Relaxed point defects in PdZnTi4 (P4/mmm)

Each is one defect in a periodic cell, named by the atoms that it adds and removes. Nearby atoms may have rearranged, and its site needn't be the most stable one. Unless it was free, the lattice is the bulk crystal's, which may come from another functional.

One Zn vacancy (Pd10Ti40Zn9), relaxed in r2SCAN+rVV10:
59
Lattice="3.06 9.1799 0 9.1799 -3.06 0 -9.1799 -3.06 -10.1461" pbc="T T T"
Pd -3.072 -3.058 -10.145
Pd -3.052 -0.021 -10.102
Pd -6.13 3.066 -10.105
Pd -3.065 3.072 -10.103
Ti -1.509 -4.593 -8.472
Ti 1.522 -4.593 -8.542
Ti -1.509 -1.557 -8.459
Ti -4.612 -1.535 -8.455
Ti 1.521 -1.548 -8.458
Ti -4.61 1.514 -8.454
Ti -1.521 1.53 -8.498
Ti 1.549 1.553 -8.461
Ti -4.587 4.619 -8.46
Ti -1.541 4.616 -8.458
Ti 0.058 -3.13 -6.668
Ti 2.989 -3.124 -6.671
Ti -3.048 0.009 -6.74
Ti -0.008 0.009 -6.733
Ti 3.059 0.007 -6.737
Ti -3.047 3.056 -6.738
Ti -0.001 3.054 -6.734
Ti 3.12 3.126 -6.666
Ti 0.007 6.112 -6.734
Ti -3.128 6.185 -6.664
Zn -4.531 -1.522 -5.089
Zn -1.531 -1.535 -5.073
Zn 1.524 -1.471 -5.077
Zn 4.584 -1.528 -5.082
Zn -1.53 1.53 -5.073
Zn 1.536 1.528 -5.064
Zn 4.596 1.471 -5.07
Zn -1.529 4.595 -5.073
Zn 1.471 4.582 -5.057
Ti 3.131 3.124 -3.475
Ti 6.062 3.13 -3.479
Ti 3.128 6.055 -3.482
Ti 6.06 6.054 -3.48
Ti 6.121 -3.054 -3.412
Ti -0.013 0.004 -3.408
Ti 3.061 -0.007 -3.409
Ti 6.128 -0.009 -3.413
Ti -0.012 3.051 -3.406
Ti -0.007 6.128 -3.412
Ti 4.571 -1.553 -1.685
Ti 1.55 1.546 -1.692
Ti 4.599 1.548 -1.688
Ti 7.629 1.557 -1.687
Ti 1.552 4.595 -1.692
Ti 7.629 4.593 -1.674
Ti 1.541 7.624 -1.688
Ti 4.587 7.62 -1.686
Ti 7.641 -1.53 -1.648
Ti 4.598 4.593 -1.604
Pd 0.005 -0.012 -0.043
Pd 3.07 -0.006 -0.041
Pd 9.172 0.021 -0.044
Pd 3.06 3.06 0
Pd 9.191 3.058 -0.001
Pd 9.18 6.12 0
